Relaxed structures from a DFT study of Si on S's site in free-standing monolayer 2H-MoS2

They can include metastable forms and reference structures, such as a clean host or a free molecule. Learned potentials proposed many of the starting structures, and made any amorphous part.

A slab (Mo36S71Si, charge +2), relaxed in r2SCAN+rVV10:
108
Lattice="19.0338 0 0 -9.5169 16.4837 0 0 0 19" pbc="T T F"
S -0.008 1.826 7.476
S 3.199 1.825 7.508
S 15.874 1.865 7.526
S -1.612 4.566 7.523
S 1.594 4.603 7.508
S -7.954 15.551 7.524
S 7.967 15.562 7.526
S 6.343 1.845 7.575
S 9.518 1.838 7.576
S 12.695 1.841 7.567
S 4.767 4.583 7.569
S 7.934 4.582 7.579
S 11.103 4.582 7.577
S 14.269 4.584 7.57
S -3.182 7.32 7.572
S -0.01 7.323 7.563
S 3.184 7.316 7.575
S 6.35 7.326 7.58
S 9.518 7.326 7.58
S 12.685 7.326 7.577
S -4.764 10.07 7.575
S -1.591 10.071 7.568
S 1.59 10.066 7.57
S 4.766 10.07 7.576
S 7.934 10.071 7.578
S 11.101 10.069 7.578
S -6.355 12.815 7.573
S -3.176 12.817 7.569
S 0 12.82 7.568
S 3.179 12.819 7.568
S 6.356 12.819 7.568
S 9.519 12.812 7.572
S -4.765 15.56 7.563
S -1.59 15.574 7.57
S 1.589 15.573 7.567
S 4.771 15.574 7.556
Mo 1.561 2.732 8.975
Mo 0.018 0.039 9.058
Mo 3.134 0.001 9.093
Mo 6.331 0.006 9.123
Mo 9.517 0.004 9.127
Mo 12.703 0.007 9.118
Mo 15.905 0.024 9.082
Mo -1.544 2.742 9.057
Mo 4.742 2.762 9.123
Mo 7.93 2.752 9.136
Mo 11.109 2.75 9.132
Mo 14.292 2.751 9.12
Mo -0.018 5.46 9.093
Mo 3.177 5.472 9.123
Mo 6.348 5.496 9.14
Mo 9.519 5.496 9.138
Mo 12.689 5.495 9.134
Mo 15.863 5.481 9.127
Mo -1.593 8.235 9.124
Mo 1.585 8.226 9.122
Mo 4.763 8.238 9.136
Mo 7.934 8.242 9.138
Mo 11.103 8.241 9.138
Mo 14.272 8.238 9.133
Mo -3.176 10.986 9.128
Mo 0 10.984 9.123
Mo 3.177 10.986 9.127
Mo 6.351 10.992 9.132
Mo 9.518 10.988 9.135
Mo 12.685 10.988 9.134
Mo -4.767 13.733 9.125
Mo -1.59 13.738 9.124
Mo 1.591 13.739 9.122
Mo 4.772 13.743 9.118
Mo 7.943 13.748 9.122
Mo 11.093 13.743 9.128
S 15.94 1.838 10.633
S 7.977 15.632 10.633
S 3.088 1.816 10.655
S 6.331 1.835 10.679
S 9.521 1.83 10.688
S 12.706 1.83 10.679
S -1.563 4.524 10.65
S 1.53 4.512 10.656
S 4.764 4.581 10.69
S 7.936 4.579 10.696
S 11.106 4.577 10.693
S 14.277 4.573 10.684
S -3.171 7.318 10.683
S -0.01 7.3 10.664
S 3.169 7.311 10.679
S 6.348 7.329 10.696
S 9.519 7.326 10.696
S 12.69 7.325 10.694
S -4.759 10.072 10.689
S -1.586 10.069 10.681
S 1.586 10.063 10.679
S 4.76 10.077 10.688
S 7.931 10.076 10.694
S 11.103 10.073 10.695
S -6.35 12.825 10.684
S -3.175 12.822 10.681
S 0.002 12.821 10.677
S 3.181 12.827 10.677
S 6.352 12.835 10.68
S 9.513 12.824 10.685
S -7.966 15.615 10.651
S -4.785 15.571 10.665
S -1.594 15.572 10.679
S 1.597 15.571 10.676
S 4.797 15.59 10.658
Si 0.977 2.394 11.524

A slab (Mo36S71Si, charge +2), relaxed in r2SCAN+rVV10:
108
Lattice="19.0338 0 0 -9.5169 16.4837 0 0 0 19" pbc="T T F"
S 0.001 1.825 7.508
S 3.16 1.852 7.54
S 15.875 1.852 7.539
S -7.959 15.551 7.538
S 7.96 15.551 7.537
S 6.339 1.841 7.588
S 9.517 1.838 7.595
S 12.696 1.841 7.587
S -1.604 4.584 7.562
S 1.606 4.584 7.562
S 4.76 4.591 7.598
S 7.932 4.584 7.6
S 11.103 4.584 7.6
S 14.275 4.591 7.597
S -3.185 7.316 7.603
S 0 7.317 7.598
S 3.186 7.316 7.603
S 6.35 7.327 7.604
S 9.517 7.327 7.604
S 12.685 7.327 7.604
S -4.764 10.069 7.6
S -1.59 10.064 7.596
S 1.591 10.064 7.596
S 4.765 10.068 7.6
S 7.934 10.069 7.601
S 11.101 10.069 7.601
S -6.354 12.815 7.59
S -3.177 12.816 7.589
S 0 12.816 7.59
S 3.178 12.816 7.589
S 6.355 12.814 7.589
S 9.518 12.81 7.59
S -4.768 15.569 7.578
S -1.589 15.571 7.586
S 1.589 15.571 7.586
S 4.769 15.569 7.577
Mo 0.001 0.019 9.07
Mo 3.13 0.019 9.105
Mo 6.332 0.006 9.137
Mo 9.517 0.002 9.144
Mo 12.703 0.006 9.136
Mo 15.904 0.019 9.104
Mo -1.531 2.742 9.063
Mo 1.531 2.742 9.063
Mo 4.734 2.749 9.138
Mo 14.3 2.749 9.137
Mo 0.001 5.464 9.131
Mo 0 10.982 9.149
Mo -4.77 13.739 9.14
Mo -1.59 13.737 9.143
Mo 1.591 13.737 9.142
Mo 4.771 13.739 9.14
Mo 7.941 13.744 9.142
Mo 11.093 13.744 9.143
Mo 7.925 2.75 9.152
Mo 11.11 2.75 9.152
Mo 3.175 5.484 9.159
Mo 6.348 5.496 9.162
Mo 9.517 5.495 9.16
Mo 12.687 5.496 9.161
Mo 15.86 5.484 9.158
Mo -1.59 8.228 9.155
Mo 1.591 8.228 9.155
Mo 4.765 8.24 9.163
Mo 7.933 8.242 9.163
Mo 11.102 8.242 9.163
Mo 14.27 8.24 9.163
Mo -3.176 10.986 9.152
Mo 3.177 10.986 9.151
Mo 6.351 10.99 9.155
Mo 9.517 10.988 9.157
Mo 12.684 10.99 9.155
S 3.09 1.83 10.656
S 6.324 1.83 10.698
S 9.518 1.829 10.705
S 12.711 1.83 10.697
S 15.944 1.83 10.655
S -1.544 4.525 10.732
S 1.544 4.525 10.732
S 4.765 4.567 10.708
S 7.933 4.574 10.716
S 11.102 4.574 10.715
S 14.27 4.567 10.707
S -3.175 7.321 10.712
S 0 7.303 10.702
S 3.176 7.321 10.712
S 6.349 7.326 10.722
S 9.517 7.325 10.721
S 12.685 7.326 10.721
S -4.761 10.079 10.714
S -1.587 10.069 10.706
S 1.588 10.069 10.706
S 4.762 10.079 10.713
S 7.932 10.077 10.717
S 11.103 10.077 10.717
S -6.351 12.833 10.702
S -3.179 12.828 10.7
S 0.001 12.823 10.699
S 3.18 12.828 10.699
S 6.352 12.833 10.701
S 9.517 12.827 10.705
S -7.969 15.625 10.655
S -4.794 15.585 10.678
S -1.595 15.572 10.696
S 1.597 15.572 10.695
S 4.795 15.585 10.677
S 7.97 15.625 10.654
Si 0 2.922 11.492

A slab (Mo36S71Si, charge +2, net moment 2 μB), relaxed in r2SCAN+rVV10:
108
Lattice="19.0338 0 0 -9.5169 16.4837 0 0 0 19" pbc="T T F"
S 3.193 1.828 7.735
S 15.842 1.828 7.733
S 0.001 1.833 7.786
S 6.353 1.832 7.778
S 9.517 1.832 7.782
S 12.681 1.832 7.776
S -1.586 4.607 7.793
S 1.588 4.606 7.795
S 4.76 4.598 7.795
S 7.933 4.589 7.79
S 11.101 4.589 7.789
S 14.274 4.598 7.792
S -3.182 7.319 7.818
S 0.001 7.307 7.838
S 3.183 7.318 7.82
S 6.349 7.338 7.808
S 9.517 7.339 7.804
S 12.685 7.338 7.807
S -4.766 10.073 7.816
S -1.589 10.057 7.818
S 1.59 10.057 7.818
S 4.767 10.072 7.816
S 7.936 10.081 7.816
S 11.099 10.081 7.816
S -6.36 12.822 7.813
S -3.178 12.81 7.803
S 0 12.806 7.802
S 3.179 12.81 7.803
S 6.361 12.821 7.812
S 9.518 12.824 7.823
S -7.966 15.56 7.784
S -4.767 15.56 7.791
S -1.587 15.56 7.786
S 1.588 15.56 7.786
S 4.768 15.56 7.789
S 7.967 15.56 7.783
Mo 0.001 0.022 9.334
Mo 3.149 0.019 9.329
Mo 6.342 0.002 9.338
Mo 9.517 -0.001 9.34
Mo 12.693 0.002 9.336
Mo 15.886 0.019 9.327
Mo 1.627 2.741 9.287
Mo 4.758 2.749 9.329
Mo 14.276 2.749 9.327
Mo 17.408 2.742 9.286
Mo 7.932 2.75 9.341
Mo 11.102 2.75 9.339
Mo 0.001 5.469 9.39
Mo 3.183 5.486 9.368
Mo 6.353 5.5 9.356
Mo 9.517 5.499 9.352
Mo 12.682 5.5 9.355
Mo 15.852 5.486 9.366
Mo -1.591 8.226 9.381
Mo 1.592 8.226 9.382
Mo 4.766 8.241 9.376
Mo 7.934 8.247 9.369
Mo 11.1 8.247 9.368
Mo 14.268 8.242 9.374
Mo -3.176 10.984 9.369
Mo 0 10.979 9.368
Mo 3.177 10.984 9.369
Mo 6.351 10.993 9.374
Mo 9.517 10.994 9.379
Mo 12.683 10.993 9.374
Mo -7.937 13.749 9.379
Mo -4.765 13.736 9.358
Mo -1.588 13.733 9.352
Mo 1.589 13.733 9.351
Mo 4.766 13.736 9.356
Mo 7.937 13.749 9.378
S 3.163 1.829 10.882
S 6.343 1.833 10.893
S 9.518 1.83 10.896
S 12.692 1.833 10.89
S 15.871 1.829 10.88
S 4.78 4.566 10.905
S 7.938 4.574 10.907
S 11.098 4.574 10.905
S 14.255 4.566 10.902
S -3.186 7.317 10.929
S 0 7.318 10.939
S 3.186 7.317 10.931
S 6.355 7.323 10.926
S 9.517 7.323 10.921
S 12.68 7.323 10.924
S -4.763 10.077 10.929
S -1.589 10.07 10.928
S 1.589 10.07 10.928
S 4.764 10.077 10.93
S 7.932 10.074 10.933
S 11.103 10.074 10.933
S -6.342 12.831 10.927
S -3.173 12.826 10.915
S 0.001 12.823 10.912
S 3.174 12.827 10.915
S 6.343 12.831 10.926
S 9.517 12.826 10.936
S -7.951 15.624 10.896
S -4.773 15.582 10.893
S -1.589 15.573 10.899
S 1.591 15.573 10.898
S 4.775 15.583 10.891
S 7.951 15.624 10.895
S -1.582 4.55 11.005
S 1.582 4.549 11.006
Si -0.001 2.887 11.267

A slab (Mo36S71Si, charge +2), relaxed in r2SCAN+rVV10:
108
Lattice="19.0338 0 0 -9.5169 16.4837 0 0 0 19" pbc="T T F"
S 3.221 1.824 7.927
S 6.365 1.826 7.939
S 9.512 1.826 7.939
S 12.668 1.831 7.94
S 15.82 1.816 7.935
S -1.598 4.633 7.93
S 1.606 4.623 7.925
S 4.765 4.581 7.946
S 7.933 4.581 7.937
S 11.101 4.576 7.938
S 14.262 4.582 7.944
S -3.175 7.343 7.941
S 3.179 7.346 7.937
S 6.349 7.326 7.936
S 9.512 7.323 7.936
S 12.686 7.333 7.938
S -4.758 10.074 7.94
S -1.584 10.081 7.944
S 1.588 10.075 7.943
S 4.752 10.071 7.939
S 7.928 10.072 7.939
S 11.108 10.068 7.939
S -6.332 12.81 7.943
S -3.166 12.819 7.945
S -0.003 12.819 7.945
S 3.168 12.821 7.944
S 6.335 12.803 7.941
S 9.514 12.807 7.946
S -7.889 15.53 7.934
S 7.898 15.538 7.936
S -1.585 15.569 7.944
S 1.584 15.563 7.944
S 0 7.33 7.952
S -4.756 15.566 7.954
S 4.744 15.559 7.953
S -0.002 1.828 8.116
Mo 3.178 0.009 9.511
Mo 12.677 0.008 9.501
Mo 4.794 2.739 9.496
Mo 11.085 2.743 9.496
Mo 14.253 2.736 9.497
Mo 1.716 2.823 9.492
Mo 7.937 2.754 9.497
Mo 17.319 2.843 9.498
Mo 0.012 5.494 9.507
Mo 3.184 5.529 9.495
Mo 6.349 5.496 9.493
Mo 9.522 5.491 9.492
Mo 12.68 5.509 9.493
Mo 15.84 5.518 9.496
Mo -4.756 8.245 9.496
Mo 1.587 8.246 9.5
Mo 4.768 8.243 9.496
Mo 7.931 8.248 9.492
Mo 11.092 8.235 9.492
Mo -1.588 8.259 9.5
Mo -6.341 10.989 9.498
Mo -3.178 10.986 9.5
Mo 0.008 10.987 9.5
Mo 3.171 10.996 9.499
Mo 6.332 10.975 9.497
Mo 9.525 10.974 9.495
Mo -4.744 13.726 9.503
Mo -1.584 13.744 9.501
Mo 1.577 13.73 9.5
Mo 4.76 13.721 9.502
Mo 7.91 13.722 9.499
Mo 11.113 13.705 9.5
Mo 9.535 16.323 9.502
Mo -3.169 16.482 9.503
Mo 0.006 16.478 9.499
Mo 6.32 16.469 9.507
Si -0.002 1.83 10.79
S 4.772 4.587 11.047
S 11.099 4.58 11.048
S 14.254 4.587 11.046
S 9.512 7.322 11.048
S 12.682 7.333 11.049
S 7.929 10.068 11.05
S 9.513 12.797 11.05
S 3.222 1.841 11.075
S 6.366 1.831 11.06
S 9.511 1.829 11.054
S 12.667 1.834 11.057
S 15.817 1.83 11.067
S -1.607 4.628 11.07
S 1.619 4.617 11.074
S 7.934 4.584 11.05
S -3.178 7.343 11.053
S 0.002 7.333 11.053
S 3.182 7.345 11.058
S 6.351 7.326 11.05
S -4.76 10.071 11.055
S -1.584 10.081 11.056
S 1.59 10.075 11.057
S 4.754 10.069 11.054
S 11.106 10.063 11.05
S -6.332 12.806 11.057
S -3.164 12.818 11.057
S -0.002 12.818 11.057
S 3.167 12.819 11.057
S 6.336 12.799 11.058
S -7.899 15.524 11.075
S 7.906 15.53 11.07
S -4.751 15.565 11.057
S -1.583 15.569 11.058
S 1.582 15.563 11.057
S 4.74 15.556 11.055

A slab (Mo36S71Si), relaxed in r2SCAN+rVV10:
108
Lattice="19.0338 0 0 -9.5169 16.4837 0 0 0 19" pbc="T T F"
S 3.219 1.817 7.928
S 6.364 1.825 7.937
S 9.518 1.826 7.941
S 12.671 1.825 7.941
S 15.814 1.817 7.932
S -1.597 4.626 7.933
S 1.595 4.627 7.93
S 4.765 4.582 7.943
S 7.935 4.578 7.936
S 11.101 4.578 7.938
S 14.269 4.582 7.947
S -3.176 7.344 7.941
S 3.176 7.345 7.939
S 6.346 7.329 7.936
S 9.517 7.326 7.936
S 12.688 7.328 7.938
S -4.754 10.074 7.941
S -1.584 10.077 7.945
S 1.585 10.078 7.945
S 4.754 10.075 7.941
S 7.929 10.071 7.937
S 11.105 10.071 7.937
S -6.33 12.806 7.938
S -3.167 12.818 7.943
S 0 12.82 7.946
S 3.168 12.819 7.945
S 6.329 12.807 7.94
S 9.516 12.813 7.944
S -7.896 15.534 7.928
S 7.893 15.535 7.931
S -4.751 15.563 7.95
S -1.582 15.563 7.943
S 1.583 15.563 7.945
S -0.001 7.333 7.954
S 4.751 15.563 7.955
S 0 1.831 8.089
Mo 4.789 2.739 9.494
Mo 7.938 2.747 9.496
Mo 11.096 2.747 9.498
Mo 14.245 2.74 9.498
Mo 1.715 2.82 9.495
Mo 17.321 2.819 9.497
Mo -3.182 5.524 9.498
Mo 0 5.505 9.511
Mo 3.182 5.524 9.495
Mo 6.353 5.499 9.492
Mo 9.517 5.495 9.492
Mo 12.681 5.499 9.495
Mo -4.762 8.247 9.498
Mo 4.762 8.248 9.497
Mo 7.931 8.241 9.492
Mo 11.102 8.241 9.493
Mo -1.591 8.252 9.504
Mo 1.591 8.252 9.503
Mo -6.341 10.982 9.497
Mo -3.17 10.99 9.501
Mo 0 10.99 9.503
Mo 3.17 10.99 9.502
Mo 6.341 10.982 9.497
Mo 9.517 10.98 9.494
Mo -7.909 13.713 9.495
Mo -4.751 13.726 9.501
Mo -1.585 13.735 9.502
Mo 1.584 13.735 9.503
Mo 4.751 13.727 9.504
Mo 7.909 13.713 9.496
Mo 9.517 16.335 9.495
Mo -6.335 16.478 9.506
Mo -3.161 16.482 9.5
Mo 0 16.48 9.501
Mo 3.16 16.482 9.504
Mo 6.335 16.478 9.511
Si 0.003 1.83 10.784
S 4.773 4.585 11.045
S 7.935 4.581 11.05
S 14.261 4.586 11.049
S 6.349 7.327 11.05
S 9.517 7.326 11.048
S 9.518 12.805 11.047
S 3.221 1.829 11.068
S 6.364 1.829 11.057
S 9.516 1.831 11.055
S 12.669 1.829 11.06
S 15.814 1.831 11.072
S -1.61 4.619 11.072
S 1.611 4.62 11.07
S 11.098 4.582 11.051
S -3.181 7.344 11.061
S 0 7.339 11.059
S 3.181 7.343 11.059
S 12.684 7.328 11.052
S -4.758 10.073 11.056
S -1.586 10.079 11.061
S 1.586 10.078 11.061
S 4.758 10.073 11.055
S 7.931 10.068 11.05
S 11.102 10.068 11.051
S -6.333 12.804 11.058
S -3.168 12.818 11.059
S -0.001 12.82 11.059
S 3.167 12.818 11.061
S 6.333 12.803 11.059
S -7.905 15.527 11.069
S 7.907 15.525 11.07
S -4.747 15.561 11.054
S -1.583 15.565 11.059
S 1.58 15.564 11.061
S 4.746 15.56 11.059

A slab (Mo36S71Si, net moment 2 μB), relaxed in r2SCAN+rVV10:
108
Lattice="19.0338 0 0 -9.5169 16.4837 0 0 0 19" pbc="T T F"
S 0.008 1.828 7.939
S 3.184 1.823 7.925
S 6.345 1.831 7.934
S 9.515 1.831 7.929
S 12.687 1.83 7.921
S 15.852 1.824 7.896
S -1.585 4.591 7.896
S 1.593 4.617 7.894
S 4.764 4.578 7.928
S 7.933 4.576 7.929
S 11.105 4.577 7.925
S 14.28 4.576 7.924
S -3.172 7.328 7.922
S 0.001 7.337 7.92
S 3.179 7.338 7.92
S 6.348 7.325 7.926
S 9.52 7.323 7.927
S 12.692 7.324 7.925
S -4.759 10.074 7.928
S -1.59 10.077 7.924
S 1.585 10.079 7.92
S 4.758 10.073 7.922
S 7.933 10.069 7.924
S 11.106 10.071 7.927
S -6.344 12.82 7.932
S -3.177 12.824 7.931
S -0.005 12.823 7.925
S 3.166 12.818 7.919
S 6.338 12.809 7.918
S 9.52 12.815 7.925
S 7.903 15.543 7.892
S -7.917 15.563 7.925
S -4.762 15.57 7.941
S -1.592 15.57 7.931
S 1.58 15.568 7.923
S 4.75 15.562 7.918
Mo 17.435 2.754 9.439
Mo 3.17 0.002 9.495
Mo 6.344 0.002 9.492
Mo 9.515 -0.001 9.484
Mo 12.686 -0.001 9.476
Mo 4.761 2.749 9.487
Mo 7.932 2.747 9.487
Mo 11.106 2.745 9.481
Mo 14.28 2.739 9.474
Mo 1.601 2.802 9.462
Mo -3.163 5.494 9.474
Mo 0.016 5.496 9.467
Mo 3.176 5.507 9.474
Mo 6.348 5.497 9.483
Mo 9.52 5.493 9.483
Mo 12.693 5.492 9.48
Mo -4.756 8.24 9.481
Mo -1.587 8.245 9.477
Mo 1.589 8.25 9.476
Mo 4.761 8.245 9.48
Mo 7.933 8.24 9.482
Mo 11.106 8.239 9.482
Mo -6.344 10.988 9.486
Mo -3.173 10.99 9.483
Mo -0.001 10.991 9.479
Mo 3.17 10.99 9.478
Mo 6.343 10.985 9.479
Mo 9.517 10.984 9.481
Mo -4.76 13.736 9.491
Mo -1.588 13.737 9.485
Mo 1.584 13.736 9.478
Mo 4.753 13.73 9.474
Mo 7.922 13.727 9.471
Mo 11.102 13.733 9.484
Mo 9.477 16.445 9.461
Mo 6.352 16.468 9.465
S 3.157 1.845 11.042
S 6.344 1.835 11.047
S 9.521 1.831 11.04
S 12.695 1.827 11.034
S 15.888 1.818 11.017
S -1.562 4.561 11.018
S 1.588 4.604 11.04
S 4.759 4.586 11.036
S 7.934 4.58 11.04
S 11.108 4.576 11.037
S 14.284 4.573 11.029
S -3.167 7.322 11.034
S 0.002 7.327 11.027
S 3.173 7.335 11.034
S 6.346 7.328 11.038
S 9.52 7.324 11.038
S 12.693 7.322 11.037
S -4.757 10.07 11.039
S -1.585 10.073 11.036
S 1.585 10.076 11.035
S 4.757 10.075 11.035
S 7.93 10.071 11.037
S 11.103 10.07 11.039
S -6.348 12.819 11.045
S -3.172 12.819 11.043
S 0.001 12.82 11.037
S 3.17 12.82 11.034
S 6.338 12.816 11.031
S 9.51 12.816 11.034
S -7.95 15.574 11.04
S -4.76 15.568 11.047
S -1.585 15.567 11.043
S 1.587 15.566 11.035
S 4.759 15.565 11.025
S 7.911 15.554 11.038
Si 0.082 1.786 11.108

A slab (Mo36S71Si), relaxed in r2SCAN+rVV10:
108
Lattice="19.0338 0 0 -9.5169 16.4837 0 0 0 19" pbc="T T F"
S -0.015 1.839 7.708
S 3.196 1.842 7.727
S 15.829 1.823 7.746
S -1.596 4.616 7.742
S -7.926 15.542 7.726
S 6.355 1.835 7.786
S 9.514 1.833 7.799
S 12.675 1.83 7.788
S 1.581 4.551 7.776
S 4.75 4.584 7.811
S 7.92 4.586 7.811
S 11.087 4.585 7.799
S 14.256 4.59 7.774
S -3.178 7.343 7.785
S 0.007 7.328 7.801
S 3.172 7.309 7.827
S 6.336 7.329 7.83
S 9.502 7.334 7.817
S 12.676 7.337 7.798
S -4.76 10.077 7.796
S -1.576 10.074 7.8
S 1.599 10.066 7.822
S 4.765 10.07 7.837
S 7.924 10.079 7.829
S 11.092 10.079 7.809
S -6.341 12.81 7.784
S -3.158 12.812 7.787
S 0.016 12.814 7.806
S 3.187 12.816 7.823
S 6.36 12.831 7.828
S 9.509 12.825 7.81
S -4.733 15.555 7.763
S -1.57 15.562 7.788
S 1.593 15.562 7.802
S 4.764 15.563 7.805
S 7.953 15.587 7.779
Mo 3.169 0.001 9.291
Mo 15.871 0.039 9.332
Mo 0.098 0.061 9.269
Mo 1.576 2.634 9.265
Mo 4.751 2.732 9.339
Mo 14.268 2.756 9.325
Mo 17.434 2.763 9.272
Mo -0.03 5.47 9.328
Mo 12.68 5.501 9.346
Mo 15.851 5.5 9.322
Mo -4.763 8.246 9.349
Mo -1.588 8.239 9.35
Mo -7.919 13.749 9.337
Mo -4.751 13.732 9.332
Mo -1.579 13.734 9.349
Mo -3.164 16.481 9.334
Mo 9.522 -0.001 9.353
Mo 12.693 0.005 9.353
Mo 7.927 2.746 9.356
Mo 11.099 2.75 9.352
Mo 3.151 5.461 9.366
Mo 6.336 5.489 9.375
Mo 9.509 5.497 9.366
Mo 1.584 8.229 9.373
Mo 4.751 8.232 9.39
Mo 7.925 8.246 9.384
Mo 11.097 8.248 9.365
Mo -6.344 10.993 9.354
Mo -3.168 10.988 9.351
Mo 0.005 10.985 9.366
Mo 3.177 10.988 9.384
Mo 6.35 11 9.39
Mo 9.518 10.999 9.373
Mo 1.594 13.737 9.367
Mo 4.77 13.746 9.375
Mo 7.95 13.771 9.366
S 3.135 1.788 10.871
S 6.335 1.818 10.9
S 9.517 1.83 10.91
S 12.698 1.841 10.9
S 15.886 1.86 10.877
S 1.517 4.453 10.863
S -1.598 4.553 10.877
S 4.74 4.551 10.915
S 7.927 4.57 10.922
S 11.104 4.58 10.911
S 14.275 4.582 10.885
S -3.175 7.317 10.897
S -0.012 7.295 10.903
S 3.153 7.292 10.932
S 6.34 7.316 10.939
S 9.518 7.326 10.928
S 12.69 7.327 10.909
S -4.756 10.076 10.907
S -1.589 10.066 10.912
S 1.582 10.065 10.93
S 4.759 10.073 10.943
S 7.938 10.083 10.939
S 11.11 10.082 10.921
S -6.337 12.835 10.898
S -3.172 12.824 10.9
S -0.001 12.822 10.916
S 3.179 12.83 10.931
S 9.534 12.849 10.914
S 6.366 12.854 10.933
S -7.908 15.616 10.874
S -4.768 15.573 10.87
S -1.588 15.567 10.901
S 1.593 15.575 10.914
S 4.781 15.595 10.906
S 8.008 15.687 10.866
Si -0.187 1.932 11.292

A slab (Mo36S71Si, charge +1, net moment 1 μB), relaxed in r2SCAN+rVV10:
108
Lattice="19.0338 0 0 -9.5169 16.4837 0 0 0 19" pbc="T T F"
S 3.215 1.824 7.93
S 6.363 1.827 7.938
S 9.515 1.827 7.936
S 12.671 1.829 7.939
S 15.821 1.819 7.936
S -1.6 4.633 7.921
S 1.602 4.624 7.923
S 4.767 4.582 7.943
S 7.933 4.578 7.934
S 11.099 4.577 7.935
S 14.263 4.583 7.942
S -3.178 7.344 7.936
S 0.001 7.331 7.948
S 3.179 7.345 7.935
S 6.348 7.327 7.933
S 9.514 7.323 7.931
S 12.685 7.33 7.933
S -4.757 10.074 7.934
S -1.585 10.08 7.937
S 1.587 10.078 7.937
S 4.755 10.074 7.935
S 7.928 10.069 7.934
S 11.106 10.067 7.932
S -6.333 12.807 7.937
S -3.167 12.82 7.938
S -0.001 12.821 7.939
S 3.169 12.822 7.94
S 6.334 12.806 7.938
S 9.515 12.806 7.941
S -7.891 15.531 7.928
S 7.898 15.537 7.935
S -4.755 15.565 7.949
S -1.584 15.568 7.94
S 1.585 15.565 7.941
S 4.75 15.562 7.951
S -0.002 1.826 8.106
Mo 6.353 0 9.5
Mo 12.68 0.003 9.502
Mo 4.789 2.74 9.498
Mo 7.939 2.748 9.496
Mo 11.09 2.745 9.496
Mo 14.249 2.742 9.498
Mo 1.713 2.829 9.497
Mo 17.323 2.846 9.498
Mo -3.188 5.521 9.494
Mo 0.002 5.497 9.504
Mo 3.183 5.525 9.495
Mo 6.353 5.499 9.492
Mo 9.518 5.494 9.49
Mo 12.679 5.503 9.492
Mo -4.762 8.247 9.492
Mo 4.764 8.248 9.493
Mo 7.932 8.241 9.49
Mo 11.097 8.238 9.489
Mo -1.59 8.256 9.496
Mo 1.591 8.252 9.497
Mo -6.341 10.982 9.493
Mo -3.173 10.989 9.495
Mo 0.002 10.99 9.496
Mo 3.172 10.992 9.496
Mo 6.338 10.979 9.494
Mo 9.519 10.974 9.491
Mo -4.75 13.726 9.498
Mo -1.584 13.737 9.497
Mo 1.582 13.734 9.498
Mo 4.756 13.726 9.501
Mo 7.914 13.713 9.497
Mo 11.117 13.707 9.496
Mo 9.532 16.322 9.505
Mo -6.339 16.478 9.51
Mo 0.001 16.481 9.498
Mo 6.327 16.47 9.512
Si -0.008 1.818 10.788
S 4.774 4.588 11.048
S 11.098 4.581 11.049
S 14.256 4.59 11.048
S 6.351 7.328 11.049
S 9.515 7.323 11.047
S 12.682 7.331 11.048
S 7.929 10.066 11.049
S 11.105 10.063 11.049
S 9.516 12.794 11.05
S 3.218 1.834 11.072
S 6.367 1.83 11.059
S 9.515 1.829 11.056
S 12.667 1.833 11.059
S 15.818 1.833 11.067
S -1.609 4.631 11.074
S 1.613 4.624 11.072
S 7.935 4.582 11.05
S -3.18 7.346 11.053
S 0 7.337 11.051
S 3.182 7.348 11.056
S -4.759 10.072 11.052
S -1.586 10.081 11.054
S 1.587 10.079 11.055
S 4.756 10.072 11.054
S -6.333 12.802 11.055
S -3.166 12.817 11.055
S -0.002 12.819 11.055
S 3.167 12.818 11.057
S 6.335 12.8 11.058
S -7.896 15.518 11.079
S 7.905 15.521 11.074
S -4.747 15.56 11.057
S -1.582 15.566 11.056
S 1.581 15.564 11.057
S 4.741 15.556 11.061
